Relaxed surfaces of Al6Si6La3O10Th4Na (R3m)

Miller indices refer to the conventional cell with roughly a = 4.1 Å, c = 114.0 Å. A slab's termination, or an adsorbate's site, needn't be the most stable one. Unless it was free, the lattice is the bulk crystal's, which may come from another functional.

A (0001) slab (12 Al, 6 La, 2 Na, 20 O, 12 Si and 8 Th atoms), relaxed in r2SCAN with the first 50 atoms held:
60
Lattice="4.0565 0 0 0 7.026 0 0 0 53.9624" pbc="T T F"
Al 2.028 1.171 12.398
Al 0 4.684 12.398
Si 0 2.342 13.256
Si 2.028 5.855 13.256
La 0 0 15.165
La 2.028 3.513 15.165
Si 2.028 1.171 17.182
Si 0 4.684 17.182
Al 0 2.342 17.953
Al 2.028 5.855 17.953
Al 2.028 1.171 19.754
Al 0 4.684 19.754
Si 0 2.342 20.518
Si 2.028 5.855 20.518
La 0 0 22.78
La 2.028 3.513 22.78
O 2.028 1.171 23.429
O 0 4.684 23.429
O 0 0 25.126
O 2.028 3.513 25.126
Th 2.028 1.171 25.889
Th 0 4.684 25.889
O 0 2.342 26.649
O 2.028 5.855 26.649
O 2.028 1.171 28.245
O 0 4.684 28.245
Th 0 2.342 29.044
Th 2.028 5.855 29.044
O 0 0 29.802
O 2.028 3.513 29.802
O 0 2.342 31.409
O 2.028 5.855 31.409
Th 0 0 32.205
Th 2.028 3.513 32.205
O 2.028 1.171 32.966
O 0 4.684 32.966
O 0 0 34.564
O 2.028 3.513 34.564
Th 2.028 1.171 35.361
Th 0 4.684 35.361
O 0 2.342 36.088
O 2.028 5.855 36.088
O 2.028 1.171 37.772
O 0 4.684 37.772
La 0 2.342 38.466
La 2.028 5.855 38.466
Si 0 0 40.702
Si 2.028 3.513 40.702
Al 2.028 1.171 41.581
Al 0 4.684 41.581
Na 0 0.003 8.263
Si 2.028 1.191 9.885
Si 0 4.673 9.873
Al 0 2.365 10.545
Al 2.028 5.839 10.586
Al 2.028 3.524 43.298
Al 0 7.018 43.328
Si 2.028 1.147 44.133
Si 0 4.709 44.151
Na 0 2.344 45.771

A (0001) slab (6 Al, 3 La, 1 Na, 10 O, 6 Si and 4 Th atoms), relaxed in r2SCAN with the first 23 atoms held:
30
Lattice="4.0565 0 0 -2.0282 3.513 0 0 0 51.8985" pbc="T T F"
La 0 2.342 13.101
Si 0 0 15.118
Al 2.028 1.171 15.889
Al 0 0 17.69
Si 2.028 1.171 18.454
La 0 2.342 20.716
O 0 0 21.365
O 0 2.342 23.062
Th 0 0 23.825
O 2.028 1.171 24.585
O 0 0 26.181
Th 2.028 1.171 26.98
O 0 2.342 27.738
O 2.028 1.171 29.345
Th 0 2.342 30.141
O 0 0 30.902
O 0 2.342 32.5
Th 0 0 33.297
O 2.028 1.171 34.024
O 0 0 35.708
La 2.028 1.171 36.402
Si 0 2.342 38.638
Al 0 0 39.517
Si 0 0 7.804
Al 2.028 1.171 8.404
Al 0 0 10.329
Si 2.028 1.171 11.228
Al 0 2.342 41.266
Si 0 0 42.063
Na 2.028 1.171 43.738
